Relaxed crystal structures

CsFeO2 (P41212), relaxed in PBE+U:
{"group": "P4_12_12", "cell": {"a": 6.075, "c": 8.38}, "sites": [["Fe", "4a", 0.277, 0.277, 0], ["Cs", "4a", 0.7183, 0.7183, 0], ["O", "8b", 0.2475, 0.0604, 0.1596]]}
